Relaxed structures: Ni(001) on WO3(010) (monoclinic tungsten trioxide structure)

The metal film is strained to fit the substrate, and the learned potential PET-MAD placed it. DFT then relaxed the substrate's upper half and the film's two nearest planes, with the rest of the film rigid.

The substrate's slab alone (48 O and 16 W atoms), relaxed in r2SCAN+rVV10:
64
Lattice="-4.9554 5.3286 0 -5.4462 -5.3286 0 0 0 33.2396" pbc="T T F"
O -7.886 0.267 5.506
O -4.631 2.788 5.5
O -6.393 -1.299 7.172
O -1.372 -1.205 7.168
W -7.607 0.231 7.167
W -4.825 2.874 7.171
O -6.269 1.454 7.33
O -6.612 -3.973 7.449
O -9.043 -1.163 7.599
O -3.675 1.396 7.634
O -3.988 -3.794 7.674
W -5.461 -2.696 7.947
O -3.939 -1.248 7.955
W -2.587 -0.074 7.977
O -7.35 0.025 9.489
O -5.255 2.887 9.48
O -5.769 -2.612 9.642
O -2.152 -0.018 9.649
O -3.922 -3.795 11.185
W -7.569 0.192 11.204
O -3.635 1.543 11.218
W -4.925 2.899 11.188
O -4.104 -1.154 11.272
O -9.214 -1.071 11.279
O -6.222 1.307 11.624
W -2.759 -0.066 11.748
O -6.543 -4.106 11.836
W -5.391 -2.744 11.793
O -6.691 -1.37 11.801
O -6.404 3.903 11.801
O -4.888 -2.607 13.429
O -2.996 0.11 13.435
O -8.197 0.11 13.567
O -4.643 2.721 13.574
O -6.649 -1.425 15.2
O -1.491 -1.371 15.201
O -6.297 1.222 15.168
W -5.146 2.585 15.21
W -7.961 -0.066 15.254
O -6.468 -4.022 15.377
O -9.305 -1.154 15.731
O -4.014 -1.071 15.726
O -3.88 -3.786 15.785
W -5.171 -2.43 15.814
W -2.367 0.192 15.799
O -3.677 1.533 15.818
O -7.353 -0.02 17.354
O -5.526 2.716 17.361
O -5.504 -2.443 17.522
O -2.147 0.025 17.512
O -9.139 -1.252 19.048
W -7.789 -0.076 19.026
W -5.216 2.631 19.055
O -3.745 1.53 19.326
O -3.841 -1.168 19.398
O -8.88 1.392 19.367
O -6.37 1.356 19.555
O -6.517 -3.875 19.678
W -5.072 -2.455 19.832
O -6.572 -1.205 19.836
W -2.408 0.228 19.835
O -6.147 4.029 19.831
O -4.871 -2.541 21.502
O -2.695 0.261 21.495

The strained film alone (36 Ni atoms), relaxed in r2SCAN+rVV10:
36
Lattice="-4.9554 5.3286 0 -5.4462 -5.3286 0 0 0 33.2396" pbc="T T F"
Ni -4.87 -3.371 23.729
Ni -6.522 -1.594 23.729
Ni -3.054 -1.594 23.729
Ni -8.174 0.182 23.729
Ni -4.706 0.182 23.729
Ni -1.239 0.182 23.729
Ni -6.358 1.958 23.729
Ni -2.891 1.958 23.729
Ni -4.543 3.734 23.729
Ni -6.604 -3.371 25.373
Ni -8.255 -1.595 25.373
Ni -4.788 -1.595 25.373
Ni -9.907 0.181 25.373
Ni -6.44 0.181 25.373
Ni -2.973 0.182 25.373
Ni -8.092 1.958 25.373
Ni -4.624 1.958 25.373
Ni -6.276 3.734 25.373
Ni -4.871 -3.372 27.113
Ni -6.523 -1.596 27.113
Ni -3.056 -1.596 27.113
Ni -8.175 0.18 27.113
Ni -4.707 0.18 27.113
Ni -1.24 0.18 27.113
Ni -6.359 1.957 27.113
Ni -2.892 1.956 27.113
Ni -4.544 3.733 27.113
Ni -6.605 -3.372 28.846
Ni -8.257 -1.596 28.846
Ni -4.789 -1.596 28.846
Ni -9.908 0.18 28.846
Ni -6.441 0.18 28.846
Ni -2.974 0.18 28.846
Ni -8.093 1.956 28.846
Ni -4.626 1.956 28.846
Ni -6.277 3.733 28.846
